Relaxed structures from a DFT study of interstitial C next to interstitial H in SiC (P63mc)

They can include metastable forms and reference structures, such as a clean host or a free molecule. Learned potentials proposed many of the starting structures, and made any amorphous part.

A periodic cell (C201HSi200, net moment 1 μB), relaxed in DD-r2SCAN (15.1% exact exchange):
402
Lattice="15.3472 0 0 -7.6736 13.2911 0 0 0 20.0951" pbc="T T T"
Si 12.276 0.001 0
Si -1.535 2.659 0.002
Si 10.743 2.659 0
Si -3.069 5.316 0.002
Si -0.001 5.317 0
Si 3.067 5.316 0
Si 6.136 5.316 0
Si 9.208 5.316 0
Si 1.533 7.974 0
Si 4.602 7.974 0.003
Si 7.671 7.974 0.001
Si 3.067 10.632 0
Si 6.136 10.632 0.001
C 3.055 0 1.865
C 9.205 -0.001 1.877
C 12.273 0 1.883
C 15.34 0 1.88
C 1.53 2.657 1.881
C 4.597 2.658 1.875
C 7.67 2.657 1.877
C 10.741 2.658 1.883
C 13.809 2.658 1.885
C -0.003 5.315 1.884
C 3.066 5.315 1.884
C 6.134 5.315 1.882
C 9.206 5.314 1.883
C 12.275 5.314 1.885
C -1.538 7.972 1.881
C 1.531 7.973 1.884
C 4.6 7.973 1.886
C 7.668 7.972 1.883
C 10.738 7.969 1.88
C -3.077 10.621 1.865
C -0.005 10.628 1.875
C 3.065 10.631 1.882
C 6.133 10.631 1.883
C 9.201 10.629 1.877
C -1.545 13.286 1.87
Si -0.004 1.771 2.511
Si 3.064 1.769 2.505
Si 6.131 1.772 2.495
Si 9.205 1.771 2.506
Si 12.274 1.772 2.514
Si -1.538 4.429 2.514
Si 1.531 4.429 2.512
Si 4.6 4.428 2.511
Si 7.669 4.429 2.507
Si 10.74 4.428 2.514
Si -3.073 7.086 2.511
Si -0.004 7.087 2.512
Si 3.065 7.087 2.514
Si 6.134 7.085 2.514
Si 9.203 7.085 2.51
Si -4.613 9.741 2.502
Si -1.541 9.745 2.505
Si 1.53 9.745 2.511
Si 4.598 9.745 2.514
Si 7.667 9.744 2.51
Si -6.149 12.401 2.502
Si -3.093 12.392 2.475
Si -0.005 12.4 2.495
Si 3.066 12.403 2.507
Si 6.133 12.403 2.51
C -3.118 12.378 4.34
C -0.005 1.769 4.401
C 3.063 1.766 4.396
C 6.128 1.765 4.378
C 9.204 1.771 4.394
C 12.272 1.771 4.405
C -1.538 4.429 4.404
C 1.531 4.428 4.402
C 4.599 4.425 4.402
C 7.668 4.43 4.394
C 10.739 4.427 4.405
C -3.075 7.086 4.401
C -0.005 7.088 4.402
C 3.064 7.086 4.404
C 6.132 7.083 4.405
C 9.2 7.084 4.398
C -4.621 9.735 4.389
C -1.544 9.745 4.396
C 1.527 9.746 4.402
C 4.595 9.744 4.405
C 7.662 9.741 4.398
C -6.158 12.397 4.389
C -0.012 12.4 4.378
C 3.065 12.401 4.394
C 6.13 12.401 4.398
Si -1.593 13.258 4.928
Si 1.531 2.654 5.021
Si 4.6 2.651 5.018
Si 7.666 2.659 5.002
Si 10.737 2.655 5.03
Si 13.809 2.657 5.025
Si -0.003 5.316 5.024
Si 3.066 5.313 5.024
Si 6.134 5.31 5.027
Si 9.202 5.314 5.021
Si 12.274 5.315 5.025
Si -1.541 7.974 5.021
Si 1.53 7.974 5.024
Si 4.598 7.972 5.025
Si 7.666 7.97 5.022
Si 10.733 7.969 5.018
Si -3.092 10.622 5.003
Si -0.009 10.634 5.018
Si 3.061 10.633 5.027
Si 6.13 10.63 5.022
Si 9.195 10.626 5.015
Si -4.625 13.278 5.003
Si 1.531 13.285 5.002
Si 4.599 13.288 5.021
Si 7.663 13.286 5.018
C -1.656 13.222 6.752
C 9.191 0 6.884
C 4.602 2.648 6.909
C 7.664 2.644 6.884
C -1.534 2.658 6.91
C 1.533 2.655 6.906
C 10.741 2.658 6.922
C -3.07 5.318 6.91
C 0.001 5.318 6.907
C 3.069 5.314 6.908
C 6.138 5.305 6.915
C 9.203 5.317 6.903
C -1.539 7.976 6.906
C 1.531 7.977 6.908
C 4.599 7.972 6.91
C 7.666 7.97 6.906
C 10.731 7.968 6.9
C -3.1 10.611 6.887
C -0.01 10.637 6.909
C 3.059 10.639 6.915
C 6.131 10.629 6.906
C 9.192 10.624 6.899
C -4.639 13.276 6.887
C 4.602 13.287 6.903
C 7.662 13.285 6.9
Si 7.532 0.805 7.308
Si 1.519 0.88 7.528
Si 4.567 0.863 7.503
Si 10.749 0.881 7.544
Si 13.813 0.884 7.536
Si 0.003 3.546 7.536
Si 3.071 3.54 7.535
Si 6.148 3.523 7.543
Si 12.283 3.548 7.541
Si 9.206 3.553 7.544
Si -1.533 6.206 7.536
Si 1.536 6.204 7.536
Si 4.605 6.198 7.537
Si 7.672 6.201 7.538
Si 10.741 6.205 7.536
Si -3.084 8.851 7.528
Si -0.004 8.866 7.535
Si 3.065 8.865 7.537
Si 6.134 8.859 7.536
Si 9.2 8.856 7.533
Si -4.624 11.508 7.525
Si -1.574 11.499 7.503
Si 1.521 11.539 7.543
Si 4.601 11.519 7.538
Si 7.664 11.515 7.533
H 8.941 1.619 8.713
C 7.208 0.618 9.044
C 1.518 0.888 9.42
C 4.507 0.87 9.406
C 10.905 0.897 9.443
C 13.862 0.894 9.427
C 3.087 3.545 9.425
C 6.179 3.531 9.445
C 0.02 3.554 9.426
C 12.317 3.568 9.43
C 9.298 3.68 9.443
C -1.517 6.216 9.426
C 1.545 6.209 9.427
C 4.612 6.203 9.429
C 7.681 6.215 9.432
C 10.774 6.242 9.427
C -3.077 8.846 9.42
C 0.008 8.877 9.425
C 3.073 8.868 9.429
C 6.14 8.862 9.428
C 9.205 8.86 9.426
C -1.598 11.444 9.406
C -4.625 11.508 9.42
C 4.618 11.52 9.432
C 7.671 11.518 9.426
C 1.542 11.561 9.445
C 8.336 1.269 9.546
Si 0.013 -0.001 10.049
Si 4.618 2.639 10.043
Si -1.507 2.666 10.048
Si 1.547 2.659 10.044
Si -3.05 5.337 10.048
Si 0.013 5.324 10.046
Si 3.077 5.317 10.047
Si -4.599 7.988 10.049
Si -1.528 7.986 10.044
Si 1.538 7.982 10.047
Si 4.608 7.977 10.049
Si -3.105 10.594 10.043
Si 9.198 10.628 10.047
Si -0.01 10.655 10.043
Si -1.725 13.182 10.035
Si -4.656 13.281 10.043
Si 12.368 -0.001 10.061
Si 10.798 2.691 10.059
Si 6.147 5.324 10.053
Si 9.252 5.396 10.061
Si 7.672 7.981 10.051
Si 3.08 10.638 10.053
Si 6.143 10.629 10.051
Si 7.789 2.871 10.17
Si 1.776 13.286 10.17
C 0.011 0 11.936
C 6.146 0.005 11.909
C -1.521 2.663 11.934
C 1.544 2.66 11.929
C 4.612 2.658 11.927
C 10.76 2.669 11.942
C -3.059 5.327 11.934
C 0.009 5.322 11.931
C 3.077 5.319 11.931
C 6.147 5.326 11.94
C 9.22 5.343 11.95
C -4.599 7.985 11.936
C -1.529 7.983 11.929
C 1.54 7.981 11.931
C 4.608 7.978 11.933
C 7.677 7.981 11.937
C -6.138 10.634 11.934
C -3.072 10.634 11.93
C 0.003 10.641 11.927
C 3.081 10.636 11.94
C 6.145 10.634 11.937
C -4.605 13.289 11.93
C 4.632 13.289 11.95
C 7.691 2.706 12.006
C 1.584 13.284 12.006
Si 0.011 1.774 12.561
Si 3.076 1.772 12.557
Si 6.147 1.783 12.553
Si 9.232 1.786 12.587
Si 12.295 1.775 12.568
Si -1.526 4.436 12.561
Si 1.542 4.433 12.559
Si 4.611 4.433 12.56
Si 10.754 4.445 12.568
Si 7.684 4.471 12.605
Si -3.063 7.098 12.561
Si 0.005 7.094 12.559
Si 3.074 7.092 12.56
Si 6.142 7.097 12.566
Si 9.216 7.106 12.574
Si 4.612 9.746 12.566
Si 7.677 9.75 12.566
Si -4.603 9.752 12.566
Si -1.532 9.753 12.557
Si 1.54 9.753 12.56
Si -6.134 12.404 12.566
Si -3.069 12.406 12.561
Si 0.013 12.408 12.553
Si 3.109 12.395 12.605
Si 6.157 12.404 12.574
C 3.075 1.775 14.447
C 6.147 1.775 14.446
C 1.54 4.433 14.449
C 0.004 7.093 14.449
C -1.53 9.752 14.447
C -3.064 12.409 14.448
C 0.006 12.412 14.446
C 0.007 1.774 14.452
C 9.221 1.78 14.468
C 12.287 1.775 14.458
C -1.529 4.434 14.451
C 4.611 4.433 14.451
C 10.749 4.438 14.458
C 7.681 4.45 14.48
C -3.065 7.095 14.452
C 3.074 7.092 14.451
C 6.142 7.094 14.455
C 9.213 7.099 14.461
C 4.61 9.748 14.455
C 7.677 9.75 14.455
C -4.601 9.752 14.454
C 1.54 9.752 14.451
C -6.133 12.406 14.454
C 3.09 12.402 14.48
C 6.15 12.405 14.461
Si 0.008 0.003 15.076
Si 3.074 0.003 15.07
Si 6.145 0.004 15.069
Si 9.218 0.003 15.076
Si 12.292 0.003 15.086
Si -1.527 2.662 15.074
Si 1.541 2.661 15.07
Si 4.61 2.66 15.069
Si 7.68 2.666 15.076
Si 10.754 2.665 15.081
Si -3.063 5.322 15.074
Si 0.005 5.32 15.071
Si 3.074 5.319 15.071
Si 6.14 5.325 15.083
Si 9.218 5.329 15.086
Si -4.599 7.981 15.076
Si -1.53 7.979 15.07
Si 1.539 7.978 15.071
Si 4.607 7.977 15.075
Si 7.676 7.98 15.078
Si -6.136 10.635 15.075
Si -3.065 10.636 15.07
Si 0.004 10.638 15.069
Si 3.077 10.63 15.083
Si 6.144 10.634 15.078
C 0.003 0.002 16.958
C 3.072 0.002 16.952
C 6.142 0.002 16.952
C 9.212 0.001 16.958
C 12.284 0.003 16.965
C -1.53 2.661 16.957
C 1.538 2.661 16.953
C 4.607 2.66 16.952
C 7.676 2.661 16.958
C 10.749 2.662 16.962
C -3.065 5.32 16.957
C 0.003 5.319 16.955
C 3.072 5.319 16.955
C 6.138 5.32 16.963
C 9.213 5.321 16.965
C -4.601 7.977 16.958
C -1.532 7.977 16.953
C 1.537 7.976 16.955
C 4.605 7.976 16.959
C 7.674 7.977 16.96
C -6.138 10.634 16.957
C -3.067 10.635 16.952
C 0.003 10.635 16.952
C 3.072 10.631 16.963
C 6.14 10.633 16.96
Si 1.536 0.889 17.581
Si 4.606 0.888 17.579
Si 7.676 0.888 17.583
Si 10.746 0.889 17.587
Si 13.817 0.89 17.588
Si 0.003 3.547 17.584
Si 3.071 3.546 17.581
Si 6.14 3.547 17.585
Si 9.212 3.547 17.587
Si 12.282 3.548 17.587
Si -1.531 6.205 17.584
Si 1.537 6.204 17.584
Si 4.604 6.205 17.588
Si 7.675 6.205 17.589
Si 10.748 6.205 17.588
Si -3.067 8.861 17.581
Si 0.002 8.862 17.581
Si 3.071 8.86 17.588
Si 6.139 8.862 17.588
Si 9.21 8.862 17.586
Si -4.603 11.52 17.58
Si -1.533 11.52 17.579
Si 1.536 11.52 17.585
Si 4.606 11.52 17.589
Si 7.675 11.521 17.586
C 1.53 0.888 19.468
C 4.601 0.887 19.467
C 7.672 0.886 19.47
C 10.742 0.887 19.474
C 13.811 0.888 19.476
C -0.001 3.546 19.474
C 3.067 3.545 19.471
C 6.137 3.545 19.473
C 9.208 3.544 19.474
C 12.278 3.545 19.476
C -1.535 6.202 19.474
C 1.534 6.203 19.474
C 4.602 6.203 19.476
C 7.673 6.202 19.477
C 10.744 6.202 19.476
C -3.07 8.857 19.468
C -0.001 8.859 19.471
C 3.068 8.86 19.476
C 6.137 8.86 19.477
C 9.207 8.859 19.474
C -4.607 11.518 19.468
C -1.536 11.517 19.467
C 1.533 11.518 19.473
C 4.603 11.519 19.477
C 7.671 11.519 19.474
Si 3.063 0.002 20.083
Si 6.136 -0.001 20.085
Si 9.207 0 20.091
Si 15.345 0.001 20.093
Si 1.533 2.659 20.093
Si 4.601 2.658 20.089
Si 7.672 2.658 20.091
Si -1.536 7.974 20.093
Si 10.742 7.973 20.093
Si -3.072 10.628 20.083
Si -0.002 10.631 20.089
Si 9.206 10.632 20.091

A periodic cell (C201HSi200, charge -1), relaxed in DD-r2SCAN (15.1% exact exchange):
402
Lattice="15.3472 0 0 -7.6736 13.2911 0 0 0 20.0951" pbc="T T T"
Si -0.001 0.002 0
Si 9.207 0.001 0
Si 12.275 0.001 0.003
Si -1.536 2.66 0.002
Si 1.533 2.66 -0.001
Si 10.741 2.658 0
Si -0.001 5.317 0.001
Si 3.068 5.317 0
Si 12.276 5.316 0
Si -1.536 7.974 -0.001
Si 1.533 7.975 0.002
Si 4.603 7.974 0.002
Si 7.673 7.974 -0.001
Si -0.001 10.633 -0.001
Si 3.067 10.634 0.003
Si 6.138 10.633 0.001
C 3.06 0.003 1.872
C 6.132 0 1.876
C 9.204 0.002 1.882
C 12.272 0.002 1.886
C 15.342 0.002 1.881
C 1.531 2.66 1.882
C 4.599 2.661 1.877
C 7.671 2.66 1.879
C 10.739 2.659 1.884
C 13.808 2.66 1.885
C -0.003 5.318 1.885
C 3.066 5.318 1.883
C 6.134 5.319 1.879
C 9.207 5.317 1.88
C 12.275 5.316 1.884
C -1.538 7.975 1.883
C 1.531 7.976 1.886
C 4.6 7.977 1.884
C 7.67 7.975 1.88
C 10.741 7.974 1.88
C -3.074 10.628 1.873
C -0.004 10.633 1.881
C 3.065 10.636 1.887
C 6.135 10.634 1.883
C 9.205 10.633 1.879
Si -0.004 1.774 2.513
Si 3.066 1.773 2.51
Si 6.133 1.776 2.505
Si 9.204 1.773 2.516
Si 12.273 1.774 2.517
Si -1.538 4.431 2.516
Si 1.531 4.432 2.514
Si 4.601 4.432 2.512
Si 7.669 4.435 2.507
Si 10.739 4.43 2.516
Si -3.073 7.089 2.513
Si -0.003 7.09 2.515
Si 3.066 7.09 2.515
Si 6.135 7.091 2.511
Si 9.205 7.09 2.509
Si -4.609 9.746 2.507
Si -1.538 9.748 2.511
Si 1.53 9.749 2.516
Si 4.599 9.75 2.515
Si 7.67 9.747 2.51
Si -6.145 12.405 2.507
Si -3.083 12.401 2.492
Si -0.005 12.406 2.509
Si 3.062 12.409 2.519
Si 6.134 12.406 2.512
C -0.005 1.774 4.402
C 3.064 1.773 4.399
C 6.13 1.775 4.387
C 9.201 1.774 4.403
C 12.272 1.774 4.406
C -1.539 4.432 4.405
C 1.531 4.433 4.403
C 4.599 4.433 4.401
C 7.667 4.442 4.388
C 10.738 4.429 4.405
C -3.074 7.089 4.402
C -0.004 7.091 4.404
C 3.065 7.092 4.403
C 6.133 7.094 4.399
C 9.204 7.093 4.395
C -4.613 9.745 4.395
C -1.541 9.749 4.402
C 7.668 9.748 4.397
C 1.529 9.751 4.406
C 4.597 9.752 4.403
C -6.151 12.404 4.392
C -3.1 12.394 4.365
C -0.013 12.406 4.394
C 3.057 12.411 4.41
C 6.133 12.405 4.397
Si 9.19 0.004 5.043
Si 12.273 0 5.025
Si 15.34 -0.001 5.02
Si 1.531 2.659 5.025
Si 4.601 2.659 5.026
Si 7.666 2.673 5.012
Si 10.734 2.655 5.038
Si 13.807 2.659 5.029
Si -0.004 5.319 5.026
Si 3.066 5.319 5.026
Si 6.134 5.323 5.024
Si 9.202 5.323 5.02
Si 12.272 5.317 5.028
Si -1.54 7.977 5.026
Si 1.531 7.979 5.027
Si 4.6 7.98 5.024
Si 7.669 7.978 5.021
Si 10.737 7.976 5.021
Si -3.082 10.633 5.015
Si -0.007 10.639 5.029
Si 3.063 10.64 5.032
Si 6.135 10.635 5.023
Si 9.202 10.633 5.019
Si -4.619 13.288 5.013
Si -1.573 13.279 4.975
C -1.621 13.26 6.816
C 9.161 0.011 6.933
C 1.53 2.661 6.908
C 4.599 2.661 6.91
C 7.664 2.688 6.875
C 10.738 2.654 6.923
C 13.809 2.66 6.912
C -0.003 5.321 6.908
C 3.065 5.323 6.908
C 6.131 5.331 6.902
C 9.203 5.332 6.894
C 12.274 5.318 6.91
C -1.538 7.978 6.908
C 1.531 7.981 6.91
C 4.6 7.984 6.906
C 7.67 7.982 6.903
C 10.738 7.978 6.903
C -3.085 10.628 6.898
C -0.007 10.639 6.915
C 3.064 10.643 6.915
C 6.138 10.634 6.905
C 9.201 10.632 6.901
C -4.631 13.287 6.892
C 4.608 13.286 6.901
C 7.667 13.289 6.9
Si 7.519 0.902 7.45
Si 1.523 0.886 7.533
Si 4.571 0.881 7.527
Si 13.816 0.885 7.539
Si -0.003 3.548 7.539
Si 3.067 3.549 7.539
Si 12.272 3.545 7.547
Si 9.2 3.567 7.541
Si -1.539 6.206 7.538
Si 1.532 6.208 7.538
Si 4.601 6.213 7.538
Si 7.669 6.211 7.535
Si 10.738 6.209 7.536
Si -3.077 8.863 7.534
Si -0.004 8.869 7.54
Si 3.067 8.87 7.539
Si 6.138 8.865 7.536
Si 9.205 8.863 7.534
Si -4.614 11.52 7.531
Si -1.555 11.523 7.524
Si 4.608 11.521 7.541
Si 7.672 11.52 7.535
Si 10.754 0.87 7.56
Si 6.136 3.559 7.552
Si 1.526 11.536 7.553
H 9.071 1.553 8.709
C 7.117 1.045 9.201
C 1.521 0.892 9.423
C 4.491 0.883 9.415
C 10.967 0.872 9.445
C 13.884 0.89 9.428
C 0.004 3.554 9.427
C 3.064 3.556 9.426
C 6.115 3.63 9.433
C 12.288 3.556 9.433
C 9.227 3.653 9.416
C -1.53 6.212 9.427
C 1.533 6.211 9.427
C 4.591 6.23 9.426
C 7.671 6.231 9.425
C 10.759 6.233 9.425
C -3.07 8.862 9.424
C 0.003 8.872 9.429
C 3.078 8.855 9.429
C 6.144 8.864 9.428
C 9.211 8.865 9.426
C -4.612 11.516 9.424
C -1.554 11.502 9.419
C 1.572 11.489 9.446
C 4.633 11.509 9.435
C 7.683 11.518 9.428
C 8.533 1.149 9.554
Si 3.024 -0.001 10.046
Si -1.527 2.663 10.046
Si 1.537 2.664 10.043
Si 4.613 2.665 10.03
Si 10.737 2.661 10.046
Si -3.066 5.324 10.044
Si 0.002 5.323 10.045
Si 3.07 5.325 10.043
Si 6.128 5.357 10.046
Si 9.219 5.364 10.041
Si -4.597 7.985 10.047
Si -1.532 7.983 10.045
Si 1.536 7.982 10.047
Si 4.607 7.98 10.049
Si 7.677 7.983 10.048
Si -6.135 10.63 10.047
Si -3.076 10.624 10.043
Si 0.002 10.651 10.049
Si -1.676 13.275 10.036
Si 0.026 0 10.051
Si 7.67 2.697 10.05
Si 3.099 10.608 10.056
Si 6.156 10.625 10.052
Si 4.727 13.28 10.067
Si 1.859 13.184 10.17
C -1.529 2.657 11.933
C 1.537 2.659 11.93
C 4.604 2.657 11.923
C 7.662 2.66 11.939
C 10.746 2.655 11.93
C -3.067 5.318 11.931
C 0.002 5.318 11.932
C 3.072 5.319 11.93
C 6.141 5.328 11.935
C 9.21 5.326 11.933
C -4.601 7.977 11.934
C -1.532 7.976 11.931
C 1.54 7.975 11.933
C 4.613 7.974 11.936
C 7.68 7.977 11.935
C -6.132 10.631 11.935
C -3.068 10.63 11.932
C 0.006 10.629 11.932
C 3.093 10.621 11.946
C 6.154 10.628 11.941
C -7.658 13.287 11.939
C -4.604 13.287 11.935
C -1.532 13.283 11.925
C 1.6 13.241 12.01
C 4.642 13.276 11.956
Si 6.14 1.771 12.543
Si 9.209 1.762 12.532
Si 0.006 1.771 12.56
Si 3.074 1.771 12.552
Si 12.283 1.767 12.559
Si -1.533 4.43 12.557
Si 1.539 4.431 12.556
Si 4.611 4.429 12.551
Si 7.673 4.429 12.553
Si 10.741 4.428 12.553
Si -3.067 7.088 12.557
Si 0.004 7.09 12.558
Si 3.076 7.088 12.559
Si 6.146 7.089 12.563
Si 9.213 7.089 12.562
Si -4.599 9.746 12.561
Si -1.531 9.747 12.557
Si 1.545 9.746 12.561
Si 4.621 9.738 12.569
Si 7.684 9.744 12.565
Si -6.129 12.402 12.567
Si -3.065 12.402 12.561
Si 0.014 12.398 12.551
Si 3.119 12.378 12.614
Si 6.164 12.398 12.578
C 3.072 1.771 14.447
C 6.139 1.768 14.444
C 9.212 1.768 14.441
C -1.532 4.429 14.45
C 1.538 4.43 14.449
C 4.607 4.429 14.446
C 7.677 4.43 14.449
C 10.746 4.429 14.448
C 0.004 7.089 14.45
C -1.53 9.746 14.45
C 0.005 12.404 14.448
C 0.004 1.77 14.452
C 12.283 1.768 14.453
C -3.066 7.088 14.45
C 3.074 7.088 14.451
C 6.144 7.089 14.455
C 9.212 7.089 14.454
C -4.6 9.746 14.453
C 1.542 9.747 14.454
C 4.615 9.742 14.46
C 7.681 9.744 14.456
C -6.133 12.402 14.457
C -3.067 12.402 14.452
C 3.096 12.393 14.487
C 6.154 12.4 14.466
Si 0.009 -0.001 15.077
Si 3.075 0 15.07
Si 6.144 0 15.066
Si 9.217 -0.001 15.066
Si -1.532 2.657 15.07
Si 1.539 2.658 15.068
Si 4.609 2.656 15.064
Si 7.678 2.654 15.06
Si 10.743 2.654 15.065
Si -3.068 5.314 15.067
Si 0.003 5.316 15.068
Si 3.074 5.315 15.067
Si 6.143 5.314 15.067
Si 9.211 5.314 15.067
Si -4.601 7.973 15.071
Si -1.531 7.974 15.069
Si 1.539 7.974 15.071
Si 4.61 7.971 15.075
Si 7.678 7.973 15.074
Si -6.133 10.631 15.074
Si -3.065 10.632 15.07
Si 0.005 10.634 15.069
Si 3.08 10.624 15.086
Si 6.148 10.629 15.08
Si 4.62 13.289 15.086
C 0.004 0.001 16.961
C 3.072 0 16.955
C 6.141 -0.001 16.953
C 12.285 0.001 16.967
C -1.532 2.658 16.956
C 1.537 2.659 16.954
C 4.606 2.658 16.952
C 7.675 2.657 16.95
C 10.745 2.657 16.953
C -3.068 5.315 16.954
C 0.002 5.316 16.954
C 3.071 5.316 16.954
C 6.14 5.315 16.954
C 9.21 5.315 16.954
C -4.602 7.973 16.955
C -1.532 7.974 16.954
C 1.537 7.974 16.956
C 4.606 7.973 16.959
C 7.676 7.973 16.958
C -6.136 10.632 16.958
C -3.067 10.632 16.955
C 0.003 10.632 16.955
C 3.073 10.627 16.967
C 6.142 10.631 16.963
C 1.538 13.29 16.955
Si 1.537 0.888 17.583
Si 4.607 0.886 17.58
Si 7.676 0.886 17.58
Si 10.745 0.886 17.584
Si 13.816 0.888 17.589
Si 0.001 3.544 17.583
Si 3.071 3.544 17.581
Si 6.141 3.542 17.579
Si 9.209 3.542 17.58
Si 12.278 3.543 17.582
Si -1.534 6.202 17.582
Si 1.536 6.202 17.583
Si 4.606 6.2 17.583
Si 7.675 6.2 17.582
Si 10.744 6.201 17.582
Si -3.068 8.859 17.581
Si 0.002 8.86 17.583
Si 3.071 8.857 17.59
Si 6.141 8.858 17.587
Si 9.21 8.859 17.584
Si -4.602 11.519 17.582
Si -1.532 11.519 17.581
Si 1.537 11.518 17.585
Si 4.607 11.518 17.59
Si 7.676 11.519 17.587
C 1.533 0.888 19.471
C 4.603 0.887 19.469
C 7.673 0.886 19.47
C 10.742 0.886 19.475
C 13.812 0.888 19.478
C -0.001 3.545 19.474
C 3.068 3.545 19.471
C 6.138 3.544 19.47
C 9.208 3.544 19.471
C 12.277 3.544 19.474
C -1.536 6.202 19.473
C 1.533 6.203 19.474
C 4.603 6.203 19.473
C 7.673 6.202 19.472
C 10.743 6.202 19.472
C -3.07 8.859 19.47
C -0.001 8.86 19.473
C 3.068 8.86 19.478
C 6.138 8.86 19.476
C 9.208 8.86 19.473
C -4.605 11.519 19.471
C -1.535 11.518 19.47
C 1.534 11.519 19.475
C 4.603 11.519 19.479
C 7.673 11.52 19.475
Si 3.067 0.002 20.088
Si 6.138 0 20.09
Si 4.602 2.659 20.091
Si 7.673 2.658 20.092
Si 6.137 5.316 20.092
Si 9.208 5.316 20.093
Si -4.604 7.973 20.092
Si -6.139 10.633 20.093
Si -3.07 10.63 20.088
